Relaxed surfaces of Cs2NaAlAs2 (Ibam)

Miller indices refer to the conventional cell with roughly a = 7.0 Å, b = 15.5 Å, c = 6.7 Å. A slab's termination, or an adsorbate's site, needn't be the most stable one. Unless it was free, the lattice is the bulk crystal's, which may come from another functional.

A (010) slab (4 Al, 8 As, 8 Cs and 4 Na atoms), relaxed in r2SCAN+rVV10:
24
Lattice="6.5571 0 0 0 6.8569 0 0 0 30.2301" pbc="T T F"
Cs 3.279 1.621 8.164
Cs 0 5.236 8.164
As 0 2.045 9.697
As 3.279 4.812 9.697
Na 1.639 0 11.045
Na 4.918 0 11.045
Al 1.639 3.428 11.053
Al 4.918 3.428 11.053
As 3.279 2.054 12.412
As 0 4.803 12.412
Cs 0 1.552 13.913
Cs 3.279 5.305 13.913
Cs 3.279 1.877 16.317
Cs 0 4.98 16.317
As 0 1.375 17.818
As 3.279 5.482 17.818
Al 1.639 0 19.177
Al 4.918 0 19.177
Na 1.639 3.428 19.185
Na 4.918 3.428 19.185
As 3.279 1.383 20.533
As 0 5.474 20.533
Cs 0 1.807 22.066
Cs 3.279 5.05 22.066

A (010) slab (6 Al, 12 As, 12 Cs and 6 Na atoms), relaxed in r2SCAN+rVV10 with the first 12 atoms held:
36
Lattice="6.5571 0 0 0 6.8569 0 0 0 38.3578" pbc="T T F"
Cs 3.279 1.876 16.318
Cs 0 4.981 16.318
As 0 1.373 17.815
As 3.279 5.484 17.815
Al 1.639 0 19.179
Al 4.918 0 19.179
Na 1.639 3.428 19.179
Na 4.918 3.428 19.179
As 3.279 1.373 20.543
As 0 5.484 20.543
Cs 0 1.876 22.04
Cs 3.279 4.981 22.04
Cs 3.279 1.621 8.164
Cs 0 5.236 8.164
As 0 2.045 9.697
As 3.279 4.812 9.697
Na 1.639 0 11.045
Na 4.918 0 11.045
Al 1.639 3.428 11.053
Al 4.918 3.428 11.053
As 3.279 2.054 12.412
As 0 4.803 12.412
Cs 0 1.552 13.913
Cs 3.279 5.305 13.913
Cs 3.279 1.552 24.445
Cs 0 5.305 24.445
As 0 2.054 25.946
As 3.279 4.803 25.946
Na 1.639 0 27.313
Na 4.918 0 27.313
Al 1.639 3.428 27.305
Al 4.918 3.428 27.305
As 3.279 2.045 28.661
As 0 4.812 28.661
Cs 0 1.621 30.194
Cs 3.279 5.236 30.194
